Relaxed structures: In0.875Ga0.125As/AlAs0.3125Sb0.6875 on GaSb(001)

Each layer is strained to the substrate's lattice, and an alloy is one quasirandom cell.

A superlattice of the two layers (Al24As33Ga3In21Sb15), relaxed in r2SCAN:
96
Lattice="8.6394 0 0 0 8.6394 0 0 0 35.5443" pbc="T T T"
In 0.03 4.331 0.585
In 0.006 8.63 0.644
Ga 4.295 4.403 0.665
In 4.317 8.554 0.723
As 6.402 4.343 2.03
As 2.241 4.336 2.091
As 2.14 8.638 2.198
As 6.503 8.628 2.176
In 6.463 2.198 3.619
In 6.488 6.449 3.645
In 2.177 2.189 3.677
In 2.153 6.461 3.669
As 4.347 2.166 5.198
As 8.613 2.175 5.175
As 4.327 6.478 5.159
As 8.633 6.466 5.178
In 4.345 4.342 6.699
In 8.613 4.33 6.708
In 4.344 8.62 6.699
In 8.61 8.628 6.71
As 2.171 0.005 8.199
As 2.162 4.317 8.17
As 6.476 4.414 8.263
As 6.462 8.539 8.292
In 2.183 2.181 9.704
In 6.461 2.175 9.7
In 2.176 6.46 9.694
Ga 6.459 6.454 9.694
As 8.534 6.472 11.079
As 8.637 2.163 11.174
As 4.42 6.38 11.162
As 4.327 2.261 11.252
Ga 4.356 4.338 12.637
In 8.606 4.343 12.65
In 4.344 8.62 12.622
In 8.615 8.612 12.631
As 2.267 4.341 14.022
As 6.373 4.321 14.121
As 2.166 8.622 14.101
As 6.473 0.002 14.16
In 2.184 2.179 15.575
In 2.2 6.462 15.603
In 6.454 2.155 15.669
In 6.442 6.487 15.661
As 0.033 2.153 17.148
As 0.026 6.487 17.116
As 4.283 2.137 17.205
As 4.295 6.5 17.223
Al 0.016 4.342 18.387
Al 4.304 4.314 18.458
Al 0.095 8.615 18.469
Al 4.216 0.004 18.554
Sb 6.509 4.338 19.942
As 2.124 8.616 19.948
Sb 2.132 4.333 19.961
Sb 6.507 8.625 19.974
Al 2.053 2.053 21.351
Al 2.142 6.574 21.428
Al 6.607 2.178 21.468
Al 6.492 6.465 21.537
As 0.049 2.163 22.843
Sb 4.292 2.163 22.816
As 0.035 6.479 22.831
As 4.281 6.474 22.811
Al 0.014 8.633 24.14
Al 0.11 4.333 24.203
Al 4.313 8.53 24.205
Al 4.203 4.423 24.267
As 2.14 4.343 25.684
Sb 6.492 4.338 25.7
Sb 2.146 8.628 25.71
Sb 6.498 8.623 25.696
Al 2.157 2.276 27.122
Al 2.142 6.373 27.144
Al 6.48 2.147 27.241
Al 6.496 6.495 27.269
Sb 4.276 2.158 28.743
Sb 4.276 6.481 28.748
Sb 0.041 2.149 28.755
Sb 0.044 6.491 28.758
Al 4.181 0 30.338
Al 0.005 4.333 30.265
Al 4.315 4.317 30.285
Al 0.132 8.622 30.354
Sb 2.147 4.329 31.811
Sb 6.494 4.338 31.806
As 2.162 8.614 31.835
Sb 6.47 8.618 31.775
Al 2.078 2.063 33.224
Al 6.581 2.153 33.297
Al 2.174 6.555 33.306
Al 6.461 6.482 33.38
As 0.028 2.131 34.622
As 0.018 6.508 34.607
Sb 4.308 2.223 34.7
As 4.298 6.412 34.706
